Relaxed structures from a DFT study of these cases:
- a 2-atom Ti cluster on monolayer h-BN
- a single Ti adatom on monolayer h-BN
- a 3-atom Ti cluster on monolayer h-BN
- a 4-atom Ti cluster on monolayer h-BN
- a 5-atom Ti cluster on monolayer h-BN
- a 6-atom Ti cluster on monolayer h-BN

They can include metastable forms and reference structures, such as a clean host or a free molecule. Learned potentials proposed many of the starting structures, and made any amorphous part.

A slab (B25N25Ti, net moment 4 μB), relaxed in r2SCAN+rVV10:
51
Lattice="12.4975 0 0 6.2488 10.8232 0 0 0 18.5" pbc="T T F"
B 0.003 -0.001 2.007
B 2.5 0 2.004
B 4.997 -0.001 2.01
N 1.251 0.721 2.004
N 3.749 0.721 2.003
N 6.245 0.725 2.008
N 8.749 0.723 2.002
N 11.252 0.723 2.011
B 1.251 2.164 2.002
B 3.748 2.164 1.997
B 6.245 2.169 1.994
B 8.747 2.176 2.02
B 11.251 2.167 2.008
N 2.5 2.886 1.997
N 4.997 2.888 1.989
N 7.494 2.892 1.989
N 10.001 2.89 2.007
N 12.499 2.886 2.002
B 2.499 4.328 1.994
B 4.998 4.33 1.988
B 7.497 4.334 1.991
B 9.999 4.333 2.003
B 12.498 4.329 2
N 3.749 5.05 1.988
N 13.747 5.05 1.995
N 6.247 5.052 1.987
N 8.748 5.053 1.997
N 11.249 5.052 2
B 3.751 6.492 1.987
B 6.249 6.494 1.99
B 8.748 6.495 1.999
B 11.247 6.495 2.001
B 13.747 6.492 1.994
N 4.999 7.214 1.988
N 7.498 7.216 1.996
N 9.998 7.216 2.002
N 12.498 7.214 2
N 14.997 7.211 1.987
B 5.001 8.656 1.992
B 7.499 8.659 2.001
B 9.998 8.659 2.007
B 12.496 8.655 2.008
B 14.998 8.651 1.992
N 6.249 9.38 2
N 8.748 9.381 2.004
N 11.248 9.38 2.011
N 13.748 9.374 2.006
N 16.247 9.373 1.99
B 13.739 10.817 2.025
B 16.255 10.816 2.022
Ti 8.728 0.703 4.381

A slab (B25N25Ti, net moment 4 μB), relaxed in r2SCAN+rVV10:
51
Lattice="12.4975 0 0 6.2488 10.8232 0 0 0 18.5" pbc="T T F"
B 7.498 0 2.021
N 1.25 0.708 1.985
N 3.75 0.72 2.016
N 6.249 0.721 2.019
N 8.748 0.721 2.019
N 11.248 0.72 2.013
B 1.25 2.144 2.033
B 3.759 2.159 2.032
B 6.25 2.164 2.012
B 8.746 2.164 2.011
B 11.238 2.159 2.029
N 2.5 2.886 2.043
N 5 2.886 2.012
N 7.499 2.886 1.999
N 9.996 2.886 2.008
N 12.497 2.886 2.041
B 2.517 4.339 2.023
B 5.005 4.331 1.985
B 7.498 4.329 1.982
B 9.992 4.332 1.981
B 12.479 4.34 2.021
N 13.748 5.05 2.034
N 3.761 5.057 1.968
N 6.251 5.052 1.972
N 8.746 5.051 1.97
N 11.236 5.058 1.963
B 3.754 6.498 1.983
B 6.25 6.494 1.969
B 8.747 6.495 1.968
B 11.243 6.498 1.98
B 13.747 6.504 2.021
N 5.001 7.217 1.973
N 7.499 7.216 1.965
N 9.996 7.218 1.972
N 12.497 7.216 2.005
N 14.998 7.216 2.005
B 4.999 8.659 1.986
B 7.499 8.657 1.974
B 9.998 8.659 1.987
B 12.497 8.66 2.01
B 14.997 8.66 2.01
N 6.248 9.378 1.979
N 8.749 9.378 1.982
N 11.248 9.38 2.002
N 13.748 9.38 2.018
N 16.247 9.38 2.001
B 6.248 10.817 1.993
B 8.749 10.817 1.995
B 11.249 10.822 2.015
B 16.245 10.822 2.013
Ti 13.71 3.611 4.061

A slab (B25N25Ti, net moment 4 μB), relaxed in r2SCAN+rVV10:
51
Lattice="12.4975 0 0 6.2488 10.8232 0 0 0 18.5" pbc="T T F"
B 7.5 -0.001 2.012
B 9.998 0 2.021
N 1.25 0.72 2.008
N 3.749 0.708 1.966
N 6.249 0.72 2.009
N 8.749 0.722 2.019
N 11.248 0.722 2.019
B 3.75 2.144 2.022
B 6.258 2.159 2.029
B 8.75 2.164 2.014
B 11.246 2.164 2.011
B 13.738 2.159 2.024
N 2.5 2.886 2.034
N 4.999 2.886 2.038
N 7.5 2.886 2.013
N 9.998 2.886 2.002
N 12.497 2.887 2.007
B 5.016 4.34 2.027
B 7.504 4.331 1.993
B 9.998 4.329 1.988
B 12.492 4.332 1.984
B 14.98 4.34 2.021
N 3.749 5.051 2.035
N 6.26 5.057 1.98
N 8.751 5.052 1.981
N 11.245 5.052 1.976
N 13.736 5.057 1.966
B 6.253 6.498 1.991
B 8.749 6.495 1.976
B 11.247 6.495 1.971
B 13.743 6.498 1.983
B 16.247 6.505 2.024
N 5 7.216 2.011
N 7.5 7.217 1.981
N 9.998 7.216 1.967
N 12.496 7.217 1.974
N 14.996 7.216 2.007
B 4.999 8.66 2.012
B 7.498 8.658 1.988
B 9.998 8.657 1.971
B 12.498 8.659 1.984
B 14.997 8.66 2.011
N 6.249 9.38 2.002
N 8.747 9.377 1.975
N 11.249 9.378 1.974
N 13.748 9.38 2
N 16.247 9.38 2.018
B 6.247 10.822 2.012
B 8.747 10.817 1.984
B 11.249 10.817 1.984
Ti 3.726 3.588 4.068

A slab (B25N25Ti, net moment 4 μB), relaxed in PBEsol:
51
Lattice="12.5185 0 0 6.2592 10.8413 0 0 0 18.5311" pbc="T T F"
B -0.001 -0.001 2.017
B 7.513 -0.001 2.015
B 10.015 0 2.025
N 1.252 0.722 2.017
N 3.756 0.706 1.974
N 6.26 0.722 2.014
N 8.763 0.723 2.023
N 11.267 0.723 2.024
B 3.756 2.144 2.019
B 6.269 2.163 2.032
B 8.764 2.167 2.017
B 11.265 2.168 2.018
B 13.761 2.163 2.035
N 2.506 2.892 2.038
N 5.006 2.892 2.035
N 7.512 2.891 2.017
N 10.015 2.89 2.006
N 12.518 2.891 2.018
B 5.028 4.349 2.024
B 7.518 4.339 1.993
B 10.015 4.336 1.99
B 12.512 4.339 1.991
B 15.001 4.349 2.021
N 3.756 5.058 2.035
N 6.274 5.068 1.979
N 8.766 5.06 1.98
N 11.263 5.06 1.979
N 13.756 5.068 1.975
B 6.265 6.51 1.992
B 8.764 6.506 1.974
B 11.265 6.506 1.973
B 13.765 6.51 1.989
B 16.274 6.516 2.032
N 5.008 7.229 2.016
N 7.514 7.23 1.98
N 10.015 7.228 1.967
N 12.516 7.23 1.977
N 15.021 7.228 2.014
B 5.008 8.675 2.017
B 7.511 8.673 1.989
B 10.015 8.671 1.972
B 12.519 8.673 1.987
B 15.022 8.675 2.015
N 6.259 9.396 2.005
N 8.762 9.393 1.978
N 11.268 9.392 1.977
N 13.771 9.396 2.003
N 16.274 9.396 2.023
B 8.762 10.834 1.99
B 11.268 10.834 1.988
Ti 3.744 3.601 3.964

A slab (B25N25Ti, net moment 4 μB), relaxed in rev-vdW-DF2:
51
Lattice="12.5465 0 0 6.2732 10.8656 0 0 0 18.5725" pbc="T T F"
B -0.001 -0.001 2.025
B 7.529 -0.001 2.024
B 10.037 0 2.036
N 1.254 0.723 2.019
N 3.764 0.71 1.973
N 6.274 0.723 2.017
N 8.783 0.724 2.033
N 11.292 0.724 2.034
B 3.764 2.151 2.011
B 6.282 2.168 2.03
B 8.784 2.172 2.025
B 11.29 2.172 2.026
B 13.792 2.168 2.032
N 2.511 2.898 2.03
N 5.017 2.898 2.028
N 7.529 2.898 2.019
N 10.037 2.897 2.016
N 12.546 2.898 2.02
B 7.534 4.348 1.994
B 10.037 4.346 2
B 12.54 4.349 1.994
B 5.037 4.357 2.013
B 15.037 4.357 2.012
N 3.764 5.069 2.029
N 6.286 5.078 1.975
N 8.785 5.071 1.989
N 11.289 5.072 1.989
N 13.789 5.078 1.974
B 6.278 6.523 1.994
B 8.784 6.52 1.984
B 11.29 6.52 1.984
B 13.796 6.524 1.992
B 16.31 6.53 2.03
N 5.019 7.245 2.019
N 7.53 7.246 1.989
N 10.037 7.244 1.979
N 12.544 7.246 1.987
N 15.055 7.245 2.017
B 5.019 8.694 2.025
B 7.528 8.693 1.999
B 10.037 8.691 1.983
B 12.547 8.693 1.997
B 15.056 8.694 2.024
N 6.273 9.417 2.015
N 8.782 9.414 1.988
N 11.293 9.414 1.987
N 13.801 9.417 2.014
N 16.31 9.417 2.033
B 8.782 10.859 1.992
B 11.293 10.859 1.991
Ti 3.754 3.611 4.022

A slab (B25N25Ti2, net moment 2 μB), relaxed in r2SCAN+rVV10:
52
Lattice="12.4975 0 0 6.2488 10.8232 0 0 0 18.5" pbc="T T F"
N 9.999 2.865 1.837
B 2.497 0.008 1.925
B 5.001 0.008 1.924
N 1.247 0.725 1.928
N 3.749 0.728 1.927
N 6.251 0.725 1.925
N 8.748 0.715 1.885
N 11.249 0.715 1.887
B 8.745 2.152 1.882
B 11.252 2.153 1.883
B 9.998 4.298 1.914
B 9.998 8.68 1.907
N 8.741 9.391 1.931
N 11.255 9.391 1.931
B 6.249 10.82 1.919
B 13.747 10.82 1.918
B 16.247 10.816 1.902
B 1.251 2.166 1.96
B 3.749 2.169 1.978
B 6.248 2.166 1.958
N 2.498 2.889 2.006
N 5.001 2.888 2.006
N 7.501 2.884 1.952
N 12.496 2.885 1.952
N 9.998 7.249 1.967
B 4.998 8.656 1.996
B 7.492 8.656 2
B 12.504 8.656 2
B 14.998 8.656 1.996
N 6.246 9.38 1.959
N 13.75 9.38 1.959
N 16.247 9.377 1.96
B 5.002 4.331 2.065
B 7.497 4.321 2.059
B 12.499 4.322 2.059
B 14.995 4.331 2.065
N 6.255 5.05 2.107
N 8.768 5.03 2.097
N 11.228 5.03 2.098
N 13.741 5.05 2.105
N 3.75 5.051 2.079
B 3.749 6.494 2.068
B 6.251 6.5 2.108
B 13.744 6.5 2.108
N 4.998 7.215 2.058
N 7.49 7.226 2.129
N 12.506 7.226 2.13
N 14.998 7.215 2.058
B 8.756 6.506 2.266
B 11.239 6.506 2.266
Ti 9.998 5.303 4.132
Ti 9.994 7.37 4.206

A slab (B25N25Ti2, net moment 2 μB), relaxed in r2SCAN+rVV10:
52
Lattice="12.4975 0 0 6.2488 10.8232 0 0 0 18.5" pbc="T T F"
B 6.245 2.165 1.939
N 4.999 2.886 1.931
N 7.491 2.889 1.94
B 5.001 4.33 1.929
N 3.752 5.052 1.93
N 6.248 5.052 1.934
B 3.75 6.494 1.929
B 6.249 6.494 1.948
N 4.999 7.214 1.934
N 14.997 7.216 1.931
B 14.995 8.656 1.939
N 16.245 9.372 1.94
N 3.748 0.721 1.986
N 6.245 0.722 1.957
N 8.741 0.717 2.014
B 3.755 2.163 1.966
B 8.735 2.169 1.996
N 2.51 2.889 1.988
B 2.506 4.333 1.969
B 7.496 4.332 1.958
N 8.746 5.053 1.998
N 13.755 5.058 1.987
B 8.747 6.495 1.994
B 11.246 6.494 2.021
B 13.749 6.5 1.965
N 7.498 7.216 1.971
N 9.998 7.215 2.006
N 12.497 7.215 1.985
B 5 8.655 1.958
B 7.499 8.658 1.994
B 9.998 8.658 1.999
B 12.496 8.657 1.974
N 6.249 9.377 1.998
N 8.748 9.38 2.006
N 11.247 9.379 1.985
N 13.745 9.378 1.957
B 8.748 10.822 2.021
B 11.246 10.821 1.974
B 13.739 10.819 1.976
B 16.244 10.81 1.997
N 1.249 0.723 2.072
N 11.235 0.703 2.098
B 1.274 2.165 2.082
N 9.976 2.884 2.097
B 9.988 4.33 2.075
B 12.51 4.351 2.082
N 11.248 5.049 2.071
B 6.245 10.815 2.075
N 12.532 2.906 2.209
B 11.256 2.169 2.317
Ti 10.33 1.637 4.271
Ti 12.106 2.663 4.492

A slab (B25N25Ti2, net moment 2 μB), relaxed in r2SCAN+rVV10:
52
Lattice="12.4975 0 0 6.2488 10.8232 0 0 0 18.5" pbc="T T F"
B 2.5 0 1.947
N 1.25 0.721 1.938
B 1.254 2.163 1.949
B 3.75 2.165 1.934
N 2.499 2.886 1.923
N 4.996 2.887 1.93
B 2.501 4.329 1.925
B 4.999 4.329 1.919
N 3.748 5.051 1.909
N 6.247 5.053 1.93
N 13.748 5.051 1.946
B 3.75 6.492 1.925
B 6.249 6.493 1.933
N 4.999 7.216 1.922
N 14.997 7.215 1.946
B 5.003 8.656 1.948
B 7.499 8.658 1.947
N 6.249 9.38 1.938
B 0.001 -0.001 1.952
B 4.998 0.001 2.003
N 3.75 0.721 1.957
N 11.249 0.721 2.002
B 6.25 2.175 2.015
N 12.5 2.887 1.996
B 7.49 4.323 2.015
B 12.502 4.331 1.987
N 11.252 5.056 2.012
B 8.747 6.494 2.004
B 11.248 6.499 1.987
B 13.748 6.494 1.952
N 7.499 7.215 1.956
N 9.998 7.216 1.991
N 12.498 7.215 1.966
B 9.996 8.66 1.976
B 12.493 8.656 1.986
B 14.997 8.654 1.987
N 8.748 9.38 1.955
N 11.247 9.38 1.991
N 13.745 9.373 2.012
N 16.248 9.378 1.996
N 6.249 0.721 2.067
B 11.259 2.162 2.082
N 7.484 2.894 2.064
B 10.004 4.345 2.097
N 8.748 5.051 2.067
B 13.737 10.81 2.097
B 16.254 10.815 2.082
N 8.746 0.696 2.252
N 10.019 2.901 2.252
B 8.723 2.179 2.433
Ti 8.727 1.03 4.526
Ti 9.719 2.751 4.526

A slab (B25N25Ti2, net moment 2 μB), relaxed in r2SCAN+rVV10:
52
Lattice="12.4975 0 0 6.2488 10.8232 0 0 0 18.5" pbc="T T F"
N 11.23 0.732 1.841
B 7.495 0.001 1.909
B 9.986 0.002 1.882
B 12.471 0.016 1.928
N 6.25 0.724 1.948
N 8.742 0.724 1.876
B 8.743 2.168 1.89
B 11.24 2.174 1.883
N 7.496 2.888 1.945
N 9.993 2.89 1.876
B 9.995 4.332 1.91
N 8.747 5.048 1.95
N 11.25 5.047 1.921
B 11.253 6.488 1.923
N 10.004 7.204 1.933
N 12.503 7.213 1.927
B 10.017 8.648 1.914
B 12.506 8.657 1.922
N 11.261 9.381 1.932
N 13.752 9.38 1.921
B 5 0.007 1.997
B 6.247 2.167 1.984
N 12.495 2.885 1.958
B 7.496 4.33 1.984
B 12.499 4.33 1.96
N 13.748 5.048 2.008
B 8.743 6.489 1.999
B 13.751 6.492 1.979
N 15 7.216 2.008
B 14.998 8.657 1.959
N 8.777 9.363 1.983
N 16.246 9.383 1.957
N 1.222 0.715 2.111
N 3.763 0.725 2.129
B 3.754 2.159 2.108
B 13.741 2.171 2.068
N 2.496 2.882 2.112
N 4.999 2.887 2.05
B 2.5 4.327 2.068
B 5 4.329 2.063
N 3.749 5.051 2.079
N 6.248 5.05 2.051
B 3.752 6.495 2.068
B 6.256 6.493 2.109
N 5.001 7.221 2.112
N 7.503 7.202 2.131
B 17.489 8.661 2.068
N 6.241 9.407 2.111
B 7.513 8.658 2.278
B 8.756 10.811 2.276
Ti 7.098 10.332 4.147
Ti 8.881 9.306 4.226

A slab (B25N25Ti2, net moment 2 μB), relaxed in r2SCAN+rVV10:
52
Lattice="12.4975 0 0 6.2488 10.8232 0 0 0 18.5" pbc="T T F"
B 2.498 0.001 1.936
N 1.25 0.723 1.942
N 3.746 0.723 1.935
B 3.748 2.166 1.934
N 2.499 2.885 1.94
N 4.998 2.886 1.935
B 5.002 4.326 1.943
N 3.752 5.042 1.941
B 7.503 8.658 1.946
N 6.258 9.382 1.944
N 8.748 9.381 1.938
B 0.003 0.002 1.962
B 4.992 0.004 1.968
N 6.241 0.729 1.982
N 11.25 0.723 2
B 1.249 2.165 1.954
B 6.247 2.171 1.965
B 8.75 2.165 2.019
B 11.249 2.166 1.997
N 7.5 2.885 1.985
N 9.999 2.886 2.008
N 12.498 2.886 1.976
B 2.499 4.326 1.959
B 7.502 4.328 1.977
B 9.999 4.329 2.001
B 12.497 4.328 1.996
N 6.252 5.048 1.962
N 8.75 5.05 1.989
N 13.748 5.048 1.997
N 11.249 5.051 2.008
B 3.751 6.48 1.992
B 6.256 6.489 1.981
B 8.751 6.492 1.979
B 11.248 6.493 2.019
N 5.006 7.212 2.016
N 7.502 7.214 1.964
N 9.999 7.215 1.987
B 5.012 8.664 1.993
B 9.992 8.657 1.967
N 11.237 9.383 1.984
B 7.486 0.021 2.073
B 10.007 0.001 2.068
N 8.747 0.72 2.064
B 13.751 6.486 2.067
N 12.499 7.217 2.064
N 15.009 7.198 2.084
B 12.473 8.659 2.074
N 16.268 9.378 2.085
N 13.714 9.399 2.195
B 14.988 8.663 2.304
Ti 15.919 8.131 4.248
Ti 14.142 9.158 4.479

A slab (B25N25Ti2, net moment 2 μB), relaxed in r2SCAN+rVV10:
52
Lattice="12.4975 0 0 6.2488 10.8232 0 0 0 18.5" pbc="T T F"
N 2.498 2.886 1.943
N 4.992 2.893 1.947
N 10.005 2.893 1.947
N 12.499 2.886 1.942
B 2.5 4.327 1.938
B 9.999 4.333 1.949
B 12.497 4.327 1.938
N 3.749 5.05 1.94
N 13.747 5.047 1.938
N 11.248 5.05 1.94
B 0.001 0.001 1.992
B 2.499 0.001 1.992
N 1.25 0.722 1.973
N 3.748 0.723 1.996
N 11.249 0.723 1.995
B 1.25 2.164 1.954
B 3.746 2.167 1.962
B 6.237 2.173 1.996
B 8.76 2.173 1.998
B 11.251 2.166 1.962
N 7.498 2.894 2.023
B 4.998 4.333 1.95
B 7.498 4.338 1.987
N 6.248 5.055 1.97
N 8.749 5.055 1.969
B 3.754 6.489 1.966
B 6.249 6.498 1.98
B 8.748 6.497 1.979
B 11.243 6.489 1.966
B 13.747 6.485 1.967
N 4.999 7.217 1.985
N 7.499 7.218 1.988
N 9.998 7.217 1.984
N 12.495 7.205 1.981
N 14.999 7.204 1.981
B 5 8.66 2.015
B 7.499 8.661 1.998
B 9.998 8.66 2.015
N 6.249 9.381 2.002
N 8.749 9.381 2.002
B 4.994 0.007 2.064
B 10.003 0.007 2.064
N 6.24 0.741 2.083
N 8.757 0.741 2.084
B 12.486 8.637 2.07
B 15.009 8.637 2.07
N 11.25 9.381 2.059
N 16.244 9.38 2.06
N 13.748 9.341 2.193
B 13.747 10.813 2.303
Ti 7.507 1.056 4.254
Ti 13.751 9.824 4.475

A slab (B25N25Ti2, net moment 6 μB), relaxed in r2SCAN+rVV10:
52
Lattice="12.4975 0 0 6.2488 10.8232 0 0 0 18.5" pbc="T T F"
B 0 0 2.005
N 1.25 0.721 1.997
N 3.749 0.719 2.007
N 6.249 0.72 1.998
N 8.749 0.722 1.999
N 11.248 0.722 2.001
B 3.732 2.159 2.035
B 6.263 2.156 1.982
B 8.755 2.162 2.001
B 11.249 2.164 1.996
B 13.744 2.164 1.981
N 2.496 2.886 1.961
N 7.5 2.887 1.998
N 9.999 2.887 2
N 12.496 2.886 1.982
B 4.995 4.346 2.034
B 7.501 4.336 2.008
B 9.999 4.331 2.002
B 12.498 4.329 1.985
B 14.995 4.331 1.975
N 3.747 5.053 1.961
N 6.25 5.053 2.006
N 8.749 5.052 2.005
N 11.248 5.051 1.995
N 13.747 5.051 1.97
B 6.248 6.498 2.005
B 8.748 6.496 2.009
B 11.248 6.494 2.001
B 13.748 6.493 1.985
B 16.246 6.496 1.981
N 4.999 7.217 1.996
N 7.498 7.215 2.007
N 9.998 7.215 2.008
N 12.497 7.214 1.996
N 14.997 7.216 1.982
B 5 8.66 2.004
B 7.499 8.659 2.009
B 9.996 8.658 2.009
B 12.498 8.655 2.003
B 14.997 8.658 1.997
N 6.25 9.38 2.008
N 8.748 9.38 2.007
N 11.248 9.379 2.006
N 13.747 9.379 2.001
N 16.247 9.38 2.001
B 8.744 10.821 2.006
B 11.243 10.817 2.008
B 13.753 10.818 2.002
B 16.25 10.821 2.003
N 5.003 2.884 2.084
Ti 5.25 2.733 4.448
Ti 3.429 3.784 5.791

A slab (B25N25Ti2, net moment 6 μB), relaxed in r2SCAN+rVV10:
52
Lattice="12.4975 0 0 6.2488 10.8232 0 0 0 18.5" pbc="T T F"
N 13.747 5.051 1.95
B 0.002 -0.001 2.015
B 2.498 -0.001 2.015
N 1.25 0.721 2
N 3.748 0.722 2.013
N 11.249 0.722 2.015
B 1.25 2.165 1.978
B 3.742 2.167 1.976
B 6.225 2.178 2.026
B 8.773 2.178 2.038
B 11.255 2.168 1.98
N 2.496 2.887 1.963
N 4.984 2.895 1.954
N 10.014 2.895 1.96
N 12.501 2.887 1.964
B 4.993 4.334 1.976
B 7.498 4.341 2.042
B 10.004 4.333 1.98
B 12.499 4.33 1.957
B 14.996 4.33 1.956
N 3.747 5.053 1.963
N 6.248 5.051 2.013
N 8.749 5.051 2.015
N 11.25 5.053 1.964
B 3.749 6.494 1.978
B 6.248 6.496 2.015
B 8.748 6.495 2.016
B 11.248 6.494 1.978
B 13.747 6.492 1.958
N 4.999 7.215 2
N 7.498 7.215 2.025
N 9.998 7.216 2
N 12.497 7.212 1.965
N 14.998 7.212 1.965
B 5 8.658 2.016
B 7.498 8.659 2.028
B 9.997 8.658 2.016
B 12.497 8.651 1.981
B 14.998 8.651 1.981
N 6.249 9.38 2.026
N 8.748 9.38 2.025
N 11.248 9.379 2.016
N 13.747 9.362 1.962
N 16.247 9.379 2.016
B 11.238 10.818 2.043
B 13.748 10.796 2.041
B 16.257 10.817 2.044
N 6.25 0.724 2.063
N 8.748 0.723 2.065
N 7.497 2.884 2.063
Ti 7.496 1.446 3.997
Ti 7.494 1.455 6.479

A slab (B25N25Ti2, net moment 6 μB), relaxed in r2SCAN+rVV10:
52
Lattice="12.4975 0 0 6.2488 10.8232 0 0 0 18.5" pbc="T T F"
B 6.259 2.159 1.821
N 5.005 2.882 1.93
B 0 -0.001 2.023
N 1.248 0.721 2.005
N 3.746 0.718 1.954
N 6.247 0.723 1.96
N 8.749 0.722 2.006
N 11.247 0.722 2.028
B 1.249 2.164 2.002
B 3.737 2.16 1.974
B 8.757 2.163 2.004
B 11.25 2.164 2.028
N 2.498 2.886 1.968
N 7.497 2.887 1.957
N 9.998 2.886 2.023
N 12.497 2.886 2.019
B 2.499 4.329 1.991
B 4.997 4.342 1.974
B 7.501 4.341 1.979
B 10 4.331 2.022
B 12.499 4.329 2.024
N 3.749 5.052 1.97
N 6.25 5.055 1.955
N 8.749 5.052 2.005
N 11.248 5.051 2.029
N 13.748 5.051 2.013
B 3.749 6.495 2.004
B 6.249 6.499 1.993
B 8.748 6.497 2.014
B 11.248 6.494 2.029
B 13.748 6.493 2.025
N 4.999 7.217 2.006
N 7.499 7.217 2.007
N 9.998 7.215 2.022
N 12.498 7.215 2.029
N 14.997 7.216 2.021
B 5 8.659 2.024
B 7.498 8.659 2.016
B 9.995 8.657 2.014
B 12.497 8.656 2.022
B 14.999 8.657 2.029
N 6.248 9.38 2.021
N 8.747 9.379 2.007
N 11.247 9.379 2.005
N 13.747 9.38 2.024
N 16.247 9.38 2.029
B 8.743 10.821 1.992
B 11.238 10.815 1.979
B 13.754 10.817 2.005
B 16.25 10.821 2.025
Ti 5.814 2.4 4.133
Ti 4.246 3.308 5.892

A slab (B25N25Ti2), relaxed in r2SCAN+rVV10:
52
Lattice="12.4975 0 0 6.2488 10.8232 0 0 0 18.5" pbc="T T F"
N 13.749 5.05 1.948
B 13.751 6.492 1.938
N 12.501 7.214 1.929
N 14.999 7.215 1.948
B 2.492 0.006 1.989
B 7.502 0 2.011
B 9.998 0 1.977
B 12.494 0.002 1.961
N 1.246 0.726 1.964
N 3.75 0.72 2.033
N 6.251 0.722 2.04
N 8.749 0.722 2
N 11.246 0.722 1.967
B 3.75 2.165 2.016
B 6.25 2.166 2.034
B 8.748 2.164 2.013
B 11.247 2.165 1.977
B 13.746 2.167 1.97
N 2.501 2.886 1.984
N 4.999 2.886 2.028
N 7.498 2.886 2.027
N 9.998 2.885 1.999
N 12.497 2.886 1.963
B 2.501 4.329 1.973
B 4.999 4.329 2.016
B 7.497 4.328 2.034
B 10 4.326 2.011
B 12.499 4.327 1.96
N 8.749 5.048 2.04
N 11.249 5.045 1.974
N 3.75 5.05 1.986
N 6.249 5.051 2.028
B 3.75 6.493 1.973
B 6.248 6.493 2.017
B 11.257 6.481 2.012
N 5 7.215 1.984
N 7.5 7.216 2.034
B 7.489 8.662 1.989
B 12.513 8.657 2.012
B 15 8.658 1.96
B 17.494 8.658 1.97
N 6.243 9.382 1.965
N 8.73 9.39 1.982
N 13.753 9.382 1.975
N 16.247 9.38 1.963
B 5.004 0.009 2.066
B 8.743 6.485 2.066
N 10.004 7.21 2.102
B 9.977 8.67 2.09
N 11.256 9.378 2.102
Ti 10.638 8.287 4.254
Ti 11.752 7.636 5.783

A slab (B25N25Ti2, net moment 2 μB), relaxed in PBEsol:
52
Lattice="12.5185 0 0 6.2592 10.8413 0 0 0 18.5311" pbc="T T F"
B 2.506 -0.001 1.943
N 1.255 0.723 1.938
B 3.757 2.169 1.932
N 2.504 2.892 1.924
N 5.004 2.893 1.929
B 2.504 4.337 1.926
B 5.006 4.337 1.917
N 3.753 5.061 1.909
N 6.256 5.061 1.929
B 3.756 6.505 1.926
B 6.259 6.503 1.931
N 5.008 7.227 1.923
B 7.512 8.672 1.943
N 6.26 9.394 1.938
B 5.006 0 2.004
N 3.756 0.723 1.954
N 11.273 0.719 2.011
B 1.257 2.167 1.953
B 6.259 2.179 2.016
N 12.521 2.891 2.006
B 7.502 4.332 2.016
B 12.522 4.338 1.998
N 11.271 5.063 2.027
N 13.77 5.061 1.952
B 8.761 6.505 2.004
B 11.267 6.508 1.996
B 13.77 6.505 1.959
N 7.511 7.228 1.953
N 10.015 7.227 1.995
N 12.518 7.228 1.975
N 15.021 7.228 1.952
B 5.011 8.67 1.952
B 10.014 8.673 1.977
B 12.515 8.671 1.996
B 15.022 8.67 1.998
N 8.764 9.395 1.952
N 11.267 9.395 1.995
N 13.769 9.39 2.027
N 16.276 9.394 2.006
B 6.264 10.839 1.953
N 6.258 0.723 2.07
B 11.279 2.163 2.092
N 7.494 2.901 2.07
B 10.02 4.351 2.112
N 8.763 5.061 2.07
B 13.759 10.83 2.112
B 16.284 10.834 2.092
N 8.763 0.701 2.246
N 10.034 2.901 2.247
B 8.736 2.184 2.425
Ti 8.788 1.007 4.477
Ti 9.78 2.728 4.477

A slab (B25N25Ti2, net moment 2 μB), relaxed in rev-vdW-DF2:
52
Lattice="12.5465 0 0 6.2732 10.8656 0 0 0 18.5725" pbc="T T F"
N 1.256 0.724 1.947
B 3.765 2.174 1.943
N 2.509 2.898 1.934
N 5.016 2.898 1.942
B 2.511 4.346 1.937
B 5.018 4.346 1.932
N 3.763 5.071 1.923
N 6.271 5.073 1.943
B 3.765 6.518 1.937
B 6.273 6.518 1.944
N 5.018 7.244 1.934
N 6.274 9.416 1.948
B 2.51 0 1.955
B 5.018 0.001 2.008
N 3.764 0.724 1.964
N 11.294 0.723 2.011
B 1.258 2.171 1.958
B 6.274 2.183 2.023
N 12.549 2.898 2.004
B 7.519 4.34 2.023
B 12.55 4.348 1.995
N 11.296 5.075 2.019
N 13.802 5.071 1.957
B 8.782 6.52 2.008
B 11.292 6.524 1.993
B 13.801 6.519 1.962
N 7.528 7.244 1.963
N 10.037 7.244 1.997
N 12.546 7.244 1.974
N 15.056 7.243 1.957
B 5.022 8.69 1.958
B 7.529 8.692 1.955
B 10.036 8.693 1.983
B 12.543 8.69 1.993
B 15.056 8.688 1.995
N 8.783 9.417 1.963
N 11.291 9.417 1.997
N 13.799 9.411 2.019
N 16.311 9.415 2.003
B 6.275 10.864 1.96
N 6.273 0.724 2.068
B 11.303 2.17 2.088
N 7.513 2.906 2.08
B 10.043 4.362 2.104
N 8.783 5.071 2.067
B 13.791 10.853 2.104
B 16.319 10.857 2.088
N 8.781 0.701 2.253
N 10.057 2.91 2.253
B 8.759 2.187 2.426
Ti 8.783 1.017 4.525
Ti 9.784 2.751 4.524

A slab (B25N25Ti2, net moment 6 μB), relaxed in PBEsol:
52
Lattice="12.5185 0 0 6.2592 10.8413 0 0 0 18.5311" pbc="T T F"
N 13.771 5.059 1.949
B 0.001 -0.001 2.013
B 2.502 -0.001 2.013
N 1.252 0.723 1.996
N 3.754 0.723 2.015
N 11.267 0.723 2.018
B 1.252 2.168 1.975
B 3.748 2.171 1.979
B 6.234 2.183 2.031
B 8.789 2.182 2.048
B 11.274 2.172 1.986
N 2.5 2.892 1.962
N 4.991 2.9 1.962
N 10.032 2.901 1.976
N 12.522 2.892 1.965
B 5.001 4.342 1.979
B 10.022 4.341 1.988
B 12.52 4.338 1.958
B 15.021 4.338 1.954
N 3.753 5.062 1.962
N 6.258 5.06 2.016
N 8.764 5.06 2.021
N 11.27 5.062 1.968
B 3.755 6.505 1.976
B 6.259 6.507 2.013
B 8.763 6.506 2.016
B 11.267 6.505 1.98
B 13.77 6.503 1.959
N 5.008 7.228 1.997
N 7.511 7.228 2.023
N 10.014 7.228 2.001
N 12.518 7.223 1.969
N 15.023 7.223 1.967
B 5.008 8.672 2.014
B 7.511 8.673 2.024
B 10.014 8.672 2.016
B 12.518 8.665 1.99
B 15.023 8.665 1.988
N 6.259 9.396 2.022
N 8.763 9.396 2.023
N 11.267 9.395 2.022
N 13.77 9.376 1.979
N 16.274 9.395 2.02
N 6.26 0.725 2.078
N 8.761 0.724 2.075
N 7.51 2.889 2.077
B 7.511 4.349 2.052
B 11.256 10.836 2.052
B 13.771 10.812 2.052
B 16.285 10.835 2.052
Ti 7.517 1.442 3.975
Ti 7.541 1.427 6.407
